Relaxed surfaces of HfSiSe (P4/nmm)

Miller indices refer to the conventional cell with roughly a = 3.6 Å, c = 8.3 Å. A slab's termination, or an adsorbate's site, needn't be the most stable one. Unless it was free, the lattice is the bulk crystal's, which may come from another functional.

A (111) slab (10 Hf, 10 Se and 10 Si atoms), relaxed in r2SCAN+rVV10:
30
Lattice="5.0725 0 0 2.5363 8.7626 0 0 0 25.9141" pbc="T T F"
Se 2.536 2.574 7.547
Hf 5.073 1.708 7.826
Si 3.815 8.06 8.114
Si 6.33 8.06 8.114
Se 5.073 4.685 8.238
Hf 2.536 5.627 8.725
Hf 2.536 0.97 9.967
Se 5.073 1.986 10.346
Si 3.8 7.322 10.501
Si 6.345 7.322 10.501
Se 2.536 3.922 10.772
Hf 5.073 4.893 11.078
Hf 5.073 0.188 12.409
Se 2.536 1.186 12.658
Si 3.811 6.56 12.957
Si 6.335 6.56 12.957
Se 5.073 3.172 13.256
Hf 2.536 4.17 13.505
Hf 5.073 8.227 14.836
Se 5.073 0.436 15.142
Si 3.8 5.799 15.413
Si 6.345 5.799 15.413
Se 2.536 2.372 15.568
Hf 5.073 3.388 15.947
Hf 2.536 7.494 17.189
Se 5.073 8.436 17.676
Si 3.815 5.06 17.8
Si 6.33 5.06 17.8
Hf 2.536 2.65 18.088
Se 5.073 1.784 18.367

A (212) slab (14 Hf, 14 Se and 14 Si atoms), relaxed in r2SCAN+rVV10:
42
Lattice="8.0204 0 0 1.6041 8.9802 0 0 0 25.4863" pbc="T T F"
Se 8.471 7.327 7.384
Si 7.722 1.969 7.897
Hf 2.651 8.476 8.198
Si 1.998 2.127 8.689
Hf 8.533 4.444 8.697
Se 5.201 7.966 8.755
Se 2.903 5.618 8.884
Hf 6 0.142 9.349
Si 4.394 2.434 9.329
Si 6.808 2.726 10.061
Hf 5.167 4.987 10.152
Se 7.588 6.234 10.432
Se 1.948 8.439 10.622
Hf 2.824 0.683 10.906
Si 1.199 2.986 10.879
Si 3.613 3.265 11.611
Hf 2.006 5.58 11.569
Se 5.233 0.06 11.962
Se 4.413 6.831 11.97
Hf 7.6 1.335 12.43
Si 5.997 3.573 12.369
Si 8.44 3.877 13.118
Hf 6.837 6.114 13.057
Se 2.003 0.619 13.517
Se 9.204 7.39 13.524
Hf 4.411 1.87 13.917
Si 2.803 4.185 13.875
Si 5.217 4.464 14.607
Hf 3.592 6.766 14.58
Se 6.073 7.991 14.864
Se 6.849 1.215 15.054
Hf 1.249 2.462 15.335
Si 7.629 4.724 15.426
Hf 8.437 7.307 16.137
Si 2.022 5.016 16.158
Se 3.513 1.832 16.603
Se 2.819 8.464 16.731
Hf 5.904 3.005 16.789
Si 4.419 5.323 16.798
Hf 5.369 7.954 17.289
Si 6.715 5.481 17.589
Se 5.966 0.123 18.102

A (113) slab (12 Hf, 12 Se and 12 Si atoms), relaxed in r2SCAN+rVV10:
36
Lattice="5.0725 0 0 2.5363 11.3246 0 0 0 26.743" pbc="T T F"
Se 5.073 3.108 7.538
Hf 2.536 3.848 8.34
Si 3.81 6.247 8.742
Si 6.335 6.247 8.742
Se 2.536 1.377 9.311
Hf 2.536 8.504 9.43
Se 5.073 9.321 9.538
Hf 5.073 2.195 10.05
Si 1.28 4.59 10.622
Si 3.793 4.59 10.622
Se 2.536 10.991 11.073
Hf 5.073 6.975 11.154
Se 2.536 7.718 11.848
Hf 2.536 0.416 11.865
Si 1.266 2.83 12.464
Si 3.806 2.83 12.464
Hf 2.536 5.227 13.034
Se 5.073 9.254 13.011
Se 5.073 5.975 13.732
Hf 2.536 10.002 13.709
Si 1.27 1.074 14.279
Si 3.803 1.074 14.279
Hf 5.073 3.488 14.878
Se 2.536 7.511 14.895
Hf 5.073 8.253 15.589
Se 2.536 4.238 15.67
Si 3.793 10.639 16.121
Si 6.352 10.639 16.121
Hf 2.536 1.709 16.693
Se 5.073 5.908 17.205
Hf 2.536 6.725 17.313
Se 5.073 2.527 17.432
Si 3.81 8.982 18.001
Si 6.335 8.982 18.001
Hf 5.073 0.056 18.403
Se 2.536 0.796 19.205

A (112) slab (10 Hf, 10 Se and 10 Si atoms), relaxed in r2SCAN+rVV10:
30
Lattice="5.0725 0 0 0 9.8021 0 0 0 24.768" pbc="T T F"
Se 0 4.029 7.427
Hf 2.536 4.813 8.113
Si 1.248 7.237 8.11
Si 3.825 7.237 8.11
Se 0 0.629 8.342
Hf 2.536 9.575 8.353
Se 2.536 2.536 9.518
Hf 0 3.423 10.099
Si 1.275 5.926 10.243
Si 3.798 5.926 10.243
Hf 0 8.384 10.332
Se 2.536 9.262 10.874
Se 0 1.206 11.734
Hf 2.536 2.087 12.279
Si 1.258 4.552 12.384
Si 3.814 4.552 12.384
Hf 2.536 7.017 12.489
Se 0 7.898 13.034
Se 2.536 9.644 13.894
Hf 0 0.72 14.436
Si 1.275 3.178 14.525
Si 3.798 3.178 14.525
Hf 0 5.681 14.669
Se 2.536 6.569 15.25
Se 0 8.475 16.426
Hf 2.536 9.332 16.415
Si 1.248 1.867 16.658
Si 3.825 1.867 16.658
Hf 2.536 4.291 16.655
Se 0 5.076 17.341

A (313) slab (20 Hf, 20 Se and 20 Si atoms), relaxed in r2SCAN+rVV10:
60
Lattice="9.1223 0 0 -1.4103 11.2545 0 0 0 26.2975" pbc="T T F"
Se 0.476 9.828 7.415
Si 5.838 10.003 7.914
Se 0.422 6.326 8.423
Hf 0.338 0.405 8.467
Hf 3.258 10.207 8.786
Si 5.806 6.468 8.906
Si 6.687 0.817 9.029
Se 3.093 1.061 9.249
Hf 8.02 8.382 9.183
Se 0.399 2.908 9.375
Hf 3.258 6.753 9.801
Si 5.962 2.998 9.948
Si 5.28 8.644 9.926
Hf 7.94 5.011 10.187
Se 1.631 8.794 10.383
Hf 3.297 3.219 10.805
Se -0.933 10.657 10.781
Si 5.249 5.227 10.95
Si 4.557 10.866 11.081
Hf 7.97 1.582 11.351
Se 1.638 5.333 11.389
Se 8.134 7.291 11.678
Hf 1.865 11.107 11.806
Si 5.277 1.808 12.076
Si 4.532 7.417 12.101
Hf 6.47 9.357 12.422
Se 1.62 1.917 12.468
Se 8.143 3.917 12.704
Hf 1.879 7.66 12.886
Si 4.552 3.996 13.137
Si 3.82 9.627 13.16
Hf 6.494 5.964 13.411
Se 0.229 9.706 13.593
Se 8.163 0.452 13.829
Hf 1.903 4.266 13.875
Si 4.505 0.561 14.222
Si 3.84 6.206 14.196
Hf 6.507 2.516 14.492
Se 0.238 6.332 14.62
Hf 1.813 0.787 14.946
Se 6.735 8.29 14.908
Si 3.815 2.758 15.216
Si 3.123 8.397 15.347
Se 0.183 2.966 15.516
Hf 5.075 10.404 15.493
Se 6.741 4.829 15.914
Hf 0.433 8.612 16.111
Si 2.41 10.626 16.349
Si 3.092 4.98 16.371
Hf 5.114 6.87 16.496
Se -1.149 10.715 16.923
Se 6.69 1.308 17.048
Hf 0.353 5.242 17.114
Si 3.095 1.552 17.269
Si 2.567 7.155 17.392
Hf 5.114 3.417 17.512
Hf 0.322 1.964 17.83
Se 7.95 7.298 17.875
Si 2.535 3.621 18.383
Se 7.896 3.796 18.883
